Relaxed crystal structures

NbI4 (C2/m), relaxed in r2SCAN+D4:
{"group": "C2/m", "cell": {"a": 13.465, "b": 7.761, "c": 9.512, "beta": 131.52}, "sites": [["Nb", "4g", 0, 0.2126, 0], ["I", "4i", 0.2173, 0, 0.1735], ["I", "4i", 0.3126, 0, 0.8494], ["I", "8j", 0.0357, 0.2441, 0.3149]]}

NbI2Br2 (Immm), relaxed in r2SCAN+D4:
{"group": "Immm", "cell": {"a": 7.637, "b": 8.625, "c": 10.179}, "sites": [["Nb", "4e", 0.2107, 0, 0], ["I", "4i", 0, 0, 0.2203], ["I", "4j", 0.5, 0, 0.1888], ["Br", "8n", 0.2376, 0.2863, 0]]}

NbI3Br (C2/m), relaxed in r2SCAN+D4:
{"group": "I2/m", "cell": {"a": 7.686, "b": 10.435, "c": 8.959, "beta": 88.15}, "sites": [["Nb", "4i", 0.2113, 0, 0.0017], ["I", "4g", 0, 0.2141, 0], ["I", "4h", 0.5, 0.1837, 0], ["I", "4i", 0.2306, 0, 0.3023], ["Br", "4i", 0.2517, 0, 0.7259]]}

NbI3Br (P-1), relaxed in r2SCAN+D4:
{"group": "P-1", "cell": {"a": 7.812, "b": 7.682, "c": 9.034, "alpha": 123.29, "beta": 124.56, "gamma": 59.47}, "sites": [["Nb", "2i", 0.7885, 0.2113, 0.0013], ["I", "2i", 0.2148, 0.217, 0.1894], ["I", "2i", 0.3157, 0.3137, 0.8365], ["I", "2i", 0.7864, 0.2507, 0.3169], ["Br", "2i", 0.2668, 0.7669, 0.288]]}

NbIBr3 (P-1), relaxed in r2SCAN+D4:
{"group": "P-1", "cell": {"a": 7.46, "b": 7.274, "c": 9.014, "alpha": 123.73, "beta": 125.66, "gamma": 59.02}, "sites": [["Nb", "2i", 0.7838, 0.2159, 0.0018], ["Br", "2i", 0.2041, 0.2124, 0.1631], ["Br", "2i", 0.3196, 0.3208, 0.859], ["I", "2i", 0.8007, 0.2659, 0.329], ["Br", "2i", 0.2995, 0.7797, 0.3049]]}

NbI2Br2 (P-1), relaxed in r2SCAN+D4:
{"group": "P-1", "cell": {"a": 7.786, "b": 7.399, "c": 9.087, "alpha": 122.91, "beta": 126.13, "gamma": 58.48}, "sites": [["Nb", "2i", 0.7804, 0.2196, 0.0023], ["I", "2i", 0.2089, 0.2279, 0.1719], ["Br", "2i", 0.3314, 0.326, 0.863], ["I", "2i", 0.8116, 0.2502, 0.3276], ["Br", "2i", 0.3098, 0.7717, 0.3055]]}

Nb2I5Br3 (P1), relaxed in r2SCAN+D4:
{"group": "P1", "cell": {"a": 7.676, "b": 7.621, "c": 9.085, "alpha": 124.06, "beta": 124.42, "gamma": 59.5}, "sites": [["Nb", "1a", 0.79, 0.2097, 0.001], ["Nb", "1a", 0.2092, 0.7909, 0.999], ["I", "1a", 0.2189, 0.2218, 0.1854], ["Br", "1a", 0.8003, 0.7987, 0.8321], ["I", "1a", 0.3088, 0.307, 0.837], ["I", "1a", 0.6858, 0.6886, 0.157], ["I", "1a", 0.7853, 0.267, 0.3208], ["I", "1a", 0.2127, 0.7345, 0.6792], ["Br", "1a", 0.2665, 0.7769, 0.2901], ["Br", "1a", 0.7297, 0.2195, 0.7069]]}
